Relaxed structures from a DFT study of RuO4 adsorbed on bare Ir(111)

They can include metastable forms and reference structures, such as a clean host or a free molecule. Learned potentials proposed many of the starting structures, and made any amorphous part.

A slab (Ir64O4Ru), relaxed in r2SCAN+rVV10 with the first 32 atoms held:
69
Lattice="10.8437 0 0 -5.4218 9.3909 0 0 0 24" pbc="T T F"
Ir 0 1.565 5
Ir 2.711 1.565 5
Ir 5.422 1.565 5
Ir 8.133 1.565 5
Ir -1.355 3.913 5
Ir 1.355 3.913 5
Ir 4.066 3.913 5
Ir 6.777 3.913 5
Ir -2.711 6.261 5
Ir 0 6.261 5
Ir 2.711 6.261 5
Ir 5.422 6.261 5
Ir -4.066 8.608 5
Ir -1.355 8.608 5
Ir 1.355 8.608 5
Ir 4.066 8.608 5
Ir 1.355 0.783 7.213
Ir 4.066 0.783 7.213
Ir 6.777 0.783 7.213
Ir 9.488 0.783 7.213
Ir 0 3.13 7.213
Ir 2.711 3.13 7.213
Ir 5.422 3.13 7.213
Ir 8.133 3.13 7.213
Ir -1.355 5.478 7.213
Ir 1.355 5.478 7.213
Ir 4.066 5.478 7.213
Ir 6.777 5.478 7.213
Ir -2.711 7.826 7.213
Ir 0 7.826 7.213
Ir 2.711 7.826 7.213
Ir 5.422 7.826 7.213
Ir 0.012 0.004 9.379
Ir 2.714 0.002 9.389
Ir 4.069 2.346 9.388
Ir 6.785 2.346 9.381
Ir -1.349 2.362 9.406
Ir 1.357 2.378 9.42
Ir -2.691 4.699 9.444
Ir 0.001 4.695 9.43
Ir 2.689 4.677 9.418
Ir 5.427 4.694 9.388
Ir -4.038 7.027 9.409
Ir -1.366 7.033 9.412
Ir 1.355 7.033 9.387
Ir 4.072 7.032 9.379
Ir 0.001 9.385 9.38
Ir 2.716 9.386 9.378
Ir 8.12 1.526 11.55
Ir 2.751 6.29 11.546
Ir 0.011 1.51 11.55
Ir 2.727 1.558 11.565
Ir 5.433 1.561 11.563
Ir -1.409 3.84 11.629
Ir 4.083 3.903 11.564
Ir 6.721 3.894 11.558
Ir 0.039 6.319 11.583
Ir 5.417 6.259 11.557
Ir -4.071 8.615 11.557
Ir 1.365 8.611 11.553
Ir 4.073 8.606 11.558
Ir -1.348 8.658 11.555
Ir 1.382 3.922 11.684
Ir -2.7 6.275 11.677
O 1.05 4.34 13.499
O -2.188 6.228 13.51
O -1.447 3.759 13.568
Ru -0.529 5.365 13.893
O -0.052 6.136 15.294

A slab (Ir64O4Ru), relaxed in r2SCAN+rVV10 with the first 32 atoms held:
69
Lattice="10.8437 0 0 -5.4218 9.3909 0 0 0 24" pbc="T T F"
Ir 0 1.565 5
Ir 2.711 1.565 5
Ir 5.422 1.565 5
Ir 8.133 1.565 5
Ir -1.355 3.913 5
Ir 1.355 3.913 5
Ir 4.066 3.913 5
Ir 6.777 3.913 5
Ir -2.711 6.261 5
Ir 0 6.261 5
Ir 2.711 6.261 5
Ir 5.422 6.261 5
Ir -4.066 8.608 5
Ir -1.355 8.608 5
Ir 1.355 8.608 5
Ir 4.066 8.608 5
Ir 1.355 0.783 7.213
Ir 4.066 0.783 7.213
Ir 6.777 0.783 7.213
Ir 9.488 0.783 7.213
Ir 0 3.13 7.213
Ir 2.711 3.13 7.213
Ir 5.422 3.13 7.213
Ir 8.133 3.13 7.213
Ir -1.355 5.478 7.213
Ir 1.355 5.478 7.213
Ir 4.066 5.478 7.213
Ir 6.777 5.478 7.213
Ir -2.711 7.826 7.213
Ir 0 7.826 7.213
Ir 2.711 7.826 7.213
Ir 5.422 7.826 7.213
Ir 0.003 0.016 9.399
Ir 8.133 0.001 9.38
Ir 1.361 2.349 9.373
Ir 4.072 2.345 9.382
Ir 6.785 2.349 9.379
Ir -1.35 2.357 9.395
Ir -2.688 4.695 9.439
Ir 0.002 4.693 9.421
Ir 2.697 4.686 9.398
Ir 5.432 4.695 9.385
Ir -4.046 7.031 9.405
Ir -1.353 7.023 9.432
Ir 1.333 7.029 9.416
Ir 4.065 7.041 9.377
Ir -2.703 9.385 9.386
Ir 0 9.383 9.379
Ir 5.378 6.266 11.55
Ir -4.086 8.643 11.549
Ir 4.066 8.625 11.549
Ir 0.011 1.524 11.614
Ir 2.766 1.538 11.558
Ir 8.088 1.542 11.557
Ir 5.429 1.57 11.561
Ir 1.435 3.895 11.618
Ir 4.063 3.913 11.555
Ir 6.744 3.892 11.562
Ir -2.787 6.31 11.632
Ir 2.728 6.254 11.552
Ir -1.348 8.646 11.556
Ir 1.367 8.622 11.555
Ir -1.414 3.884 11.702
Ir 0.043 6.303 11.662
O 0.091 3.086 12.885
O -0.035 6.032 13.624
O -2.875 6.384 13.613
Ru -1.59 5.143 13.93
O -1.814 3.964 15.084

A slab (Ir64O4Ru), relaxed in rev-vdW-DF2 with the first 32 atoms held:
69
Lattice="10.9141 0 0 -5.4571 9.4519 0 0 0 24.156" pbc="T T F"
Ir 0 1.575 5.033
Ir 2.729 1.575 5.033
Ir 5.457 1.575 5.033
Ir 8.186 1.575 5.033
Ir -1.364 3.938 5.033
Ir 1.364 3.938 5.033
Ir 4.092 3.938 5.033
Ir 6.821 3.938 5.033
Ir -2.729 6.302 5.033
Ir 0 6.302 5.033
Ir 2.729 6.302 5.033
Ir 5.457 6.302 5.033
Ir -4.092 8.664 5.033
Ir -1.364 8.664 5.033
Ir 1.364 8.664 5.033
Ir 4.092 8.664 5.033
Ir 1.364 0.788 7.26
Ir 4.092 0.788 7.26
Ir 6.821 0.788 7.26
Ir 9.55 0.788 7.26
Ir 0 3.15 7.26
Ir 2.729 3.15 7.26
Ir 5.457 3.15 7.26
Ir 8.186 3.15 7.26
Ir -1.364 5.514 7.26
Ir 1.364 5.514 7.26
Ir 4.092 5.514 7.26
Ir 6.821 5.514 7.26
Ir -2.729 7.877 7.26
Ir 0 7.877 7.26
Ir 2.729 7.877 7.26
Ir 5.457 7.877 7.26
Ir 0.011 0.004 9.439
Ir 2.73 0.004 9.449
Ir 4.094 2.363 9.449
Ir 6.828 2.362 9.441
Ir 5.461 4.726 9.447
Ir 1.362 7.079 9.447
Ir 4.098 7.079 9.438
Ir 0 9.447 9.44
Ir 2.733 9.448 9.438
Ir -1.359 2.38 9.468
Ir 1.365 2.395 9.482
Ir -2.71 4.73 9.507
Ir -0.001 4.726 9.492
Ir 2.705 4.709 9.479
Ir -4.065 7.073 9.47
Ir -1.375 7.08 9.472
Ir 0.01 1.518 11.625
Ir 8.17 1.534 11.624
Ir 2.743 1.568 11.64
Ir 5.467 1.571 11.638
Ir 4.108 3.929 11.638
Ir 6.761 3.918 11.632
Ir 2.768 6.332 11.621
Ir 5.45 6.3 11.632
Ir -4.098 8.671 11.631
Ir -1.358 8.716 11.629
Ir 1.373 8.667 11.627
Ir 4.098 8.662 11.632
Ir -1.42 3.864 11.709
Ir 0.038 6.362 11.657
Ir 1.392 3.948 11.76
Ir -2.721 6.318 11.753
O 1.051 4.369 13.584
O -2.201 6.264 13.596
O -1.464 3.77 13.653
Ru -0.54 5.389 13.982
O -0.05 6.179 15.387

A slab (Ir64O4Ru), relaxed in vdW-DF2 with the first 32 atoms held:
69
Lattice="11.2731 0 0 -5.6365 9.7628 0 0 0 24.9504" pbc="T T F"
Ir 0 1.627 5.198
Ir 2.818 1.627 5.198
Ir 5.637 1.627 5.198
Ir 8.455 1.627 5.198
Ir -1.409 4.068 5.198
Ir 1.409 4.068 5.198
Ir 4.227 4.068 5.198
Ir 7.045 4.068 5.198
Ir -2.818 6.509 5.198
Ir 0 6.509 5.198
Ir 2.818 6.509 5.198
Ir 5.637 6.509 5.198
Ir -4.227 8.949 5.198
Ir -1.409 8.949 5.198
Ir 1.409 8.949 5.198
Ir 4.227 8.949 5.198
Ir 1.409 0.814 7.499
Ir 4.227 0.814 7.499
Ir 7.045 0.814 7.499
Ir 9.864 0.814 7.499
Ir 0 3.254 7.499
Ir 2.818 3.254 7.499
Ir 5.637 3.254 7.499
Ir 8.455 3.254 7.499
Ir -1.409 5.695 7.499
Ir 1.409 5.695 7.499
Ir 4.227 5.695 7.499
Ir 7.045 5.695 7.499
Ir -2.818 8.136 7.499
Ir 0 8.136 7.499
Ir 2.818 8.136 7.499
Ir 5.637 8.136 7.499
Ir 0.011 0.009 9.739
Ir 7.05 2.443 9.743
Ir 5.639 4.883 9.749
Ir 4.23 7.311 9.738
Ir -0.003 9.759 9.742
Ir 2.821 9.76 9.738
Ir 2.816 0.007 9.753
Ir 4.224 2.443 9.752
Ir -1.404 2.469 9.782
Ir 1.407 2.485 9.797
Ir -2.797 4.888 9.826
Ir -0.007 4.883 9.807
Ir 2.783 4.862 9.794
Ir -4.194 7.301 9.779
Ir -1.425 7.31 9.785
Ir 1.398 7.309 9.755
Ir 0.011 1.556 12.004
Ir 2.835 1.619 12.022
Ir 5.65 1.623 12.019
Ir 8.435 1.569 12
Ir 6.967 4.043 12.011
Ir 4.248 4.059 12.02
Ir 5.629 6.51 12.01
Ir 0.045 6.593 12.047
Ir 2.868 6.552 11.997
Ir 4.234 8.947 12.008
Ir -4.236 8.959 12.01
Ir -1.397 9.02 12.006
Ir 1.422 8.956 12.006
Ir -1.49 3.968 12.095
Ir 1.458 4.077 12.173
Ir -2.816 6.541 12.168
O 1.076 4.518 14.015
O -2.26 6.47 14.03
O -1.505 3.921 14.072
Ru -0.555 5.569 14.437
O -0.063 6.369 15.866

A slab (Ir64O4Ru), relaxed in rev-vdW-DF2 with the first 32 atoms held:
69
Lattice="10.9141 0 0 -5.4571 9.4519 0 0 0 24.156" pbc="T T F"
Ir 0 1.575 5.033
Ir 2.729 1.575 5.033
Ir 5.457 1.575 5.033
Ir 8.186 1.575 5.033
Ir -1.364 3.938 5.033
Ir 1.364 3.938 5.033
Ir 4.092 3.938 5.033
Ir 6.821 3.938 5.033
Ir -2.729 6.302 5.033
Ir 0 6.302 5.033
Ir 2.729 6.302 5.033
Ir 5.457 6.302 5.033
Ir -4.092 8.664 5.033
Ir -1.364 8.664 5.033
Ir 1.364 8.664 5.033
Ir 4.092 8.664 5.033
Ir 1.364 0.788 7.26
Ir 4.092 0.788 7.26
Ir 6.821 0.788 7.26
Ir 9.55 0.788 7.26
Ir 0 3.15 7.26
Ir 2.729 3.15 7.26
Ir 5.457 3.15 7.26
Ir 8.186 3.15 7.26
Ir -1.364 5.514 7.26
Ir 1.364 5.514 7.26
Ir 4.092 5.514 7.26
Ir 6.821 5.514 7.26
Ir -2.729 7.877 7.26
Ir 0 7.877 7.26
Ir 2.729 7.877 7.26
Ir 5.457 7.877 7.26
Ir 8.185 0.001 9.441
Ir 1.369 2.364 9.435
Ir 4.097 2.361 9.442
Ir 6.828 2.365 9.44
Ir 5.466 4.726 9.445
Ir 4.09 7.088 9.437
Ir -2.722 9.447 9.446
Ir 0 9.445 9.441
Ir 0.001 0.016 9.459
Ir -1.36 2.374 9.457
Ir -2.706 4.727 9.5
Ir 0.001 4.725 9.482
Ir 2.714 4.716 9.459
Ir -4.072 7.077 9.466
Ir -1.363 7.069 9.494
Ir 1.341 7.074 9.477
Ir 2.782 1.55 11.632
Ir 5.463 1.581 11.636
Ir 8.14 1.553 11.632
Ir 4.091 3.939 11.63
Ir 6.789 3.919 11.637
Ir 2.746 6.296 11.626
Ir 5.411 6.306 11.624
Ir -4.113 8.7 11.623
Ir -1.357 8.705 11.63
Ir 1.375 8.68 11.63
Ir 4.091 8.68 11.624
Ir 0.01 1.535 11.686
Ir 1.442 3.92 11.691
Ir 0.043 6.347 11.737
Ir -2.808 6.352 11.714
Ir -1.417 3.905 11.768
O 0.093 3.102 12.973
O -0.038 6.072 13.709
O -2.895 6.463 13.705
Ru -1.614 5.2 14.009
O -1.845 4.013 15.174

A slab (Ir64O4Ru), relaxed in vdW-DF2 with the first 32 atoms held:
69
Lattice="11.2731 0 0 -5.6365 9.7628 0 0 0 24.9504" pbc="T T F"
Ir 0 1.627 5.198
Ir 2.818 1.627 5.198
Ir 5.637 1.627 5.198
Ir 8.455 1.627 5.198
Ir -1.409 4.068 5.198
Ir 1.409 4.068 5.198
Ir 4.227 4.068 5.198
Ir 7.045 4.068 5.198
Ir -2.818 6.509 5.198
Ir 0 6.509 5.198
Ir 2.818 6.509 5.198
Ir 5.637 6.509 5.198
Ir -4.227 8.949 5.198
Ir -1.409 8.949 5.198
Ir 1.409 8.949 5.198
Ir 4.227 8.949 5.198
Ir 1.409 0.814 7.499
Ir 4.227 0.814 7.499
Ir 7.045 0.814 7.499
Ir 9.864 0.814 7.499
Ir 0 3.254 7.499
Ir 2.818 3.254 7.499
Ir 5.637 3.254 7.499
Ir 8.455 3.254 7.499
Ir -1.409 5.695 7.499
Ir 1.409 5.695 7.499
Ir 4.227 5.695 7.499
Ir 7.045 5.695 7.499
Ir -2.818 8.136 7.499
Ir 0 8.136 7.499
Ir 2.818 8.136 7.499
Ir 5.637 8.136 7.499
Ir 8.453 0.001 9.744
Ir 1.409 2.445 9.74
Ir 4.229 2.438 9.745
Ir 7.055 2.443 9.739
Ir 5.643 4.881 9.745
Ir 4.224 7.321 9.736
Ir -2.815 9.758 9.75
Ir -0.004 9.752 9.742
Ir -0.002 0.024 9.764
Ir -1.4 2.459 9.771
Ir -2.795 4.883 9.82
Ir -0.003 4.876 9.797
Ir 2.796 4.87 9.763
Ir -4.202 7.305 9.774
Ir -1.408 7.293 9.812
Ir 1.375 7.303 9.79
Ir 2.883 1.596 12.01
Ir 5.642 1.63 12.015
Ir 8.393 1.599 12.012
Ir 6.994 4.032 12.01
Ir 4.222 4.071 12.01
Ir 2.839 6.491 12.003
Ir 5.578 6.518 12
Ir -4.253 8.988 12.001
Ir -1.407 8.996 12.007
Ir 1.425 8.968 12.008
Ir 4.226 8.97 12.001
Ir 0.001 1.529 12.097
Ir 1.538 4.073 12.093
Ir -2.916 6.564 12.094
Ir 0.056 6.574 12.131
Ir -1.541 4.06 12.209
O 0.1 3.203 13.285
O -0.05 6.309 14.147
O -2.981 6.516 14.132
Ru -1.595 5.343 14.537
O -1.741 4.175 15.766
